Relaxed structures from a DFT study of the 180° domain wall on (10-10) in wurtzite Al0.574Zn0.213Ti0.213N

They can include metastable forms and reference structures, such as a clean host or a free molecule. Learned potentials proposed many of the starting structures, and made any amorphous part.

The alloy with the wall at one place (62 Al, 108 N, 23 Ti and 23 Zn atoms), relaxed in r2SCAN+rVV10:
216
Lattice="10.0784 0 0 0 9.5378 0 -0.0473 1.5526 24.8572" pbc="T T T"
N 2.748 2.383 0.881
N 7.802 2.41 0.933
Al 9.742 5.496 0.944
N 2.753 8.525 0.896
N 7.688 8.524 0.874
Al 4.703 2.267 0.961
Al 9.678 2.333 0.966
N 7.792 5.433 0.986
N 2.814 5.485 1.017
Al 4.708 5.466 1
Zn 9.801 8.634 1.014
Al 4.642 8.676 1.004
Zn 2.173 0.67 1.84
N 5.184 0.698 1.761
Zn 7.156 0.719 1.849
N 0.133 0.821 1.839
N 0.235 3.924 1.815
Ti 2.201 3.871 1.817
Al 2.155 7.062 1.825
Al 7.157 3.849 1.853
N 5.269 3.888 1.855
N 0.276 6.938 1.932
N 5.259 7.057 1.897
Ti 7.212 7.081 1.857
Al 9.685 3.911 3.634
N 7.796 3.978 3.641
Zn 4.613 0.721 3.672
Ti 9.856 0.706 3.671
N 2.837 3.928 3.671
Al 4.764 3.862 3.688
N 2.779 7.04 3.693
Al 4.707 7.047 3.713
N 7.831 7.03 3.732
Al 9.736 7.027 3.697
N 2.613 0.594 3.755
N 7.891 0.6 3.804
N 0.048 2.36 4.489
N 5.419 2.377 4.543
Ti 7.297 2.275 4.631
N 0.254 5.437 4.614
Ti 2.211 5.431 4.595
N 5.272 5.468 4.612
Al 7.191 5.467 4.622
N 5.363 8.528 4.622
Al 2.141 8.624 4.588
Al 7.244 8.607 4.644
Zn 2.12 2.224 4.676
N 0.255 8.517 4.66
Zn 4.649 2.329 6.422
Al 4.756 5.417 6.444
N 7.799 5.444 6.433
Al 9.692 5.39 6.431
N 7.832 8.493 6.423
N 2.721 8.617 6.436
Ti 4.731 8.646 6.42
Al 9.688 8.63 6.427
Zn 9.736 2.282 6.484
N 7.722 2.382 6.458
N 2.812 5.421 6.46
N 2.64 2.279 6.569
N 5.221 0.592 7.287
Al 2.106 0.712 7.348
Zn 7.209 0.677 7.321
N 0.257 7.001 7.337
Al 7.207 7.006 7.305
N 0.233 0.534 7.399
Al 2.128 3.816 7.388
Al 7.169 3.875 7.385
N 0.267 4.003 7.433
N 5.319 3.992 7.419
Ti 2.209 7.031 7.366
N 5.285 6.992 7.401
N 2.804 3.849 9.144
N 2.603 0.643 9.192
Al 9.756 0.712 9.157
Zn 4.648 0.77 9.15
Al 4.708 3.883 9.163
N 7.804 3.877 9.2
Al 9.691 3.867 9.164
Al 4.707 6.993 9.2
N 7.813 7.001 9.167
Ti 9.772 7.003 9.212
N 2.786 7.152 9.159
N 7.857 0.717 9.312
N 0.264 2.299 9.978
N 5.318 2.378 10.021
Ti 2.179 2.297 10.078
Al 7.16 2.322 10.12
Al 7.183 5.396 10.11
N 5.289 5.469 10.126
N 5.358 8.535 10.128
Al 2.142 8.649 10.098
Ti 7.269 8.675 10.09
Zn 2.169 5.427 10.169
N 0.09 5.454 10.164
N 0.2 8.624 10.167
N 2.668 2.22 11.929
Zn 4.716 2.324 11.888
N 7.67 2.296 11.928
Zn 9.695 2.335 11.946
Al 4.665 5.423 11.924
N 7.775 5.454 11.934
N 2.718 8.614 11.916
Ti 4.707 8.642 11.942
Al 9.71 5.437 12.012
N 2.834 5.565 12
Al 9.757 8.627 12.003
N 7.832 8.679 11.978
Al 2.111 7.001 12.846
N 5.327 10.118 12.823
Al 7.216 3.838 12.876
Zn 2.107 3.946 12.917
N 0.122 3.963 12.949
N 5.329 3.964 12.881
N 0.195 7.048 12.881
N 5.31 7.034 12.885
Ti 7.248 7.035 12.898
N 0.258 10.13 12.927
Ti 2.151 10.258 12.881
Al 7.218 10.314 12.874
N 2.747 7.117 14.606
N 7.843 10.321 14.645
Ti 4.704 3.861 14.71
N 7.77 3.858 14.697
Al 9.672 3.929 14.711
Al 4.631 6.998 14.703
N 7.832 6.976 14.673
Al 9.712 10.221 14.719
Zn 4.689 10.261 14.729
N 2.832 3.774 14.8
Al 9.748 7.015 14.751
N 2.623 10.299 14.765
N 5.301 5.484 15.477
Zn 7.148 8.677 15.52
N 0.187 2.3 15.592
Al 2.128 2.333 15.646
Al 7.24 2.292 15.576
Al 7.216 5.421 15.617
N 0.116 5.465 15.633
N 5 8.534 15.642
N 0.273 8.634 15.618
Ti 2.299 8.632 15.637
N 5.349 2.314 15.679
Zn 2.216 5.441 15.653
N 7.368 5.371 17.427
Ti 0.213 2.299 17.532
Al 5.38 2.323 17.537
N 7.374 2.271 17.519
Al 0.319 5.453 17.485
Al 0.33 8.594 17.523
Ti 5.276 8.587 17.506
N 7.223 8.697 17.534
N 2.171 2.273 17.56
Zn 5.327 5.423 17.562
N 2.266 8.646 17.595
N 2.204 5.43 17.67
N 9.754 3.881 18.325
Al 7.849 3.928 18.421
Zn 7.853 6.964 18.427
N 9.927 7.043 18.377
N 4.646 7.11 18.397
Ti 7.827 10.188 18.441
Al 2.801 10.254 18.444
N 4.712 10.293 18.398
N 4.724 3.741 18.468
Al 2.859 3.882 18.469
Al 2.788 6.987 18.477
N 9.809 10.143 18.461
N 7.23 3.95 20.185
N 2.356 3.825 20.267
Zn 0.373 3.852 20.265
Al 5.333 3.902 20.253
Ti 0.215 7.011 20.256
N 2.182 7.04 20.306
Zn 5.433 6.975 20.258
N 7.196 10.136 20.257
Al 0.368 10.209 20.305
N 2.274 10.22 20.252
Ti 5.273 10.232 20.293
N 7.435 7.051 20.375
N 4.682 5.391 21.123
Al 7.86 5.429 21.136
N 9.881 2.171 21.2
Al 2.823 2.289 21.184
N 4.764 2.277 21.24
Zn 7.861 2.361 21.212
Al 2.838 5.405 21.179
N 9.766 5.481 21.228
Al 2.766 8.618 21.184
Al 7.896 8.615 21.159
N 4.66 8.697 21.21
N 9.81 8.668 21.189
N 2.164 5.353 22.948
N 7.287 8.709 22.95
N 2.243 2.246 23.018
Ti 0.282 2.268 23.015
Al 0.289 5.448 23.026
Zn 5.312 5.41 22.978
N 7.405 5.399 22.985
Al 0.312 8.622 23.029
N 2.19 8.697 22.953
Ti 5.321 8.66 23.045
Al 5.368 2.301 23.093
N 7.237 2.277 23.138
N 9.773 10.19 23.823
Al 7.817 3.842 23.939
Al 2.849 3.875 23.857
N 9.776 3.888 23.916
Zn 2.733 7.006 23.856
Ti 7.663 6.998 23.889
N 9.73 7.059 23.897
Al 2.783 10.184 23.912
N 4.738 10.233 23.924
Al 7.874 10.259 23.898
N 4.725 3.791 23.95
N 5.131 7.13 24.058
